Relaxed crystal structures

Nd3Cu4Sn4 (Immm), relaxed in r2SCAN:
{"group": "Immm", "cell": {"a": 4.563, "b": 7.006, "c": 15.009}, "sites": [["Nd", "2a", 0, 0, 0], ["Nd", "4j", 0.5, 0, 0.3662], ["Cu", "8l", 0, 0.318, 0.3323], ["Sn", "4h", 0, 0.1999, 0.5], ["Sn", "4i", 0, 0, 0.2162]]}

LiCu3Sn3O8 (R-3m), relaxed in r2SCAN:
{"group": "R-3m", "cell": {"a": 6.313, "c": 17.228}, "sites": [["Li", "3a", 0, 0, 0], ["Sn", "9e", 0.5, 0, 0], ["Cu", "9d", 0.5, 0, 0.5], ["O", "18h", 0.8288, 0.1712, 0.0603], ["O", "6c", 0, 0, 0.3934]]}

RuRhCuSn (F-43m), relaxed in PBEsol:
{"group": "F-43m", "cell": {"a": 6.131}, "sites": [["Sn", "4a", 0, 0, 0], ["Cu", "4b", 0.5, 0.5, 0.5], ["Rh", "4c", 0.25, 0.25, 0.25], ["Ru", "4d", 0.75, 0.75, 0.75]]}

Rh8Cu3AlSn4 (Pm-3m), relaxed in r2SCAN:
{"group": "Pm-3m", "cell": {"a": 6.168}, "sites": [["Al", "1a", 0, 0, 0], ["Cu", "3c", 0, 0.5, 0.5], ["Sn", "1b", 0.5, 0.5, 0.5], ["Sn", "3d", 0.5, 0, 0], ["Rh", "8g", 0.247, 0.247, 0.247]]}

TiRh8Cu3Sn4 (Pm-3m), relaxed in r2SCAN:
{"group": "Pm-3m", "cell": {"a": 6.19}, "sites": [["Ti", "1a", 0, 0, 0], ["Cu", "3c", 0, 0.5, 0.5], ["Sn", "1b", 0.5, 0.5, 0.5], ["Sn", "3d", 0.5, 0, 0], ["Rh", "8g", 0.2485, 0.2485, 0.2485]]}

RhIrCuSn (F-43m), relaxed in PBEsol:
{"group": "F-43m", "cell": {"a": 6.151}, "sites": [["Sn", "4a", 0, 0, 0], ["Cu", "4b", 0.5, 0.5, 0.5], ["Rh", "4c", 0.25, 0.25, 0.25], ["Ir", "4d", 0.75, 0.75, 0.75]]}

Hf2IrCuSn2 (I-42d), relaxed in r2SCAN:
{"group": "I-42d", "cell": {"a": 6.252, "c": 12.478}, "sites": [["Cu", "4a", 0, 0, 0], ["Ir", "4b", 0, 0, 0.5], ["Sn", "8d", 0.2416, 0.25, 0.125], ["Hf", "8d", 0.7443, 0.25, 0.125]]}

Hf2CoCuSn2 (P-42c), relaxed in r2SCAN:
{"group": "P-42c", "cell": {"a": 6.11, "c": 12.177}, "sites": [["Cu", "2e", 0, 0, 0], ["Cu", "2b", 0.5, 0, 0.25], ["Co", "2f", 0.5, 0.5, 0], ["Co", "2d", 0, 0.5, 0.25], ["Sn", "8n", 0.2498, 0.2506, 0.1249], ["Hf", "8n", 0.7493, 0.2647, 0.125]]}
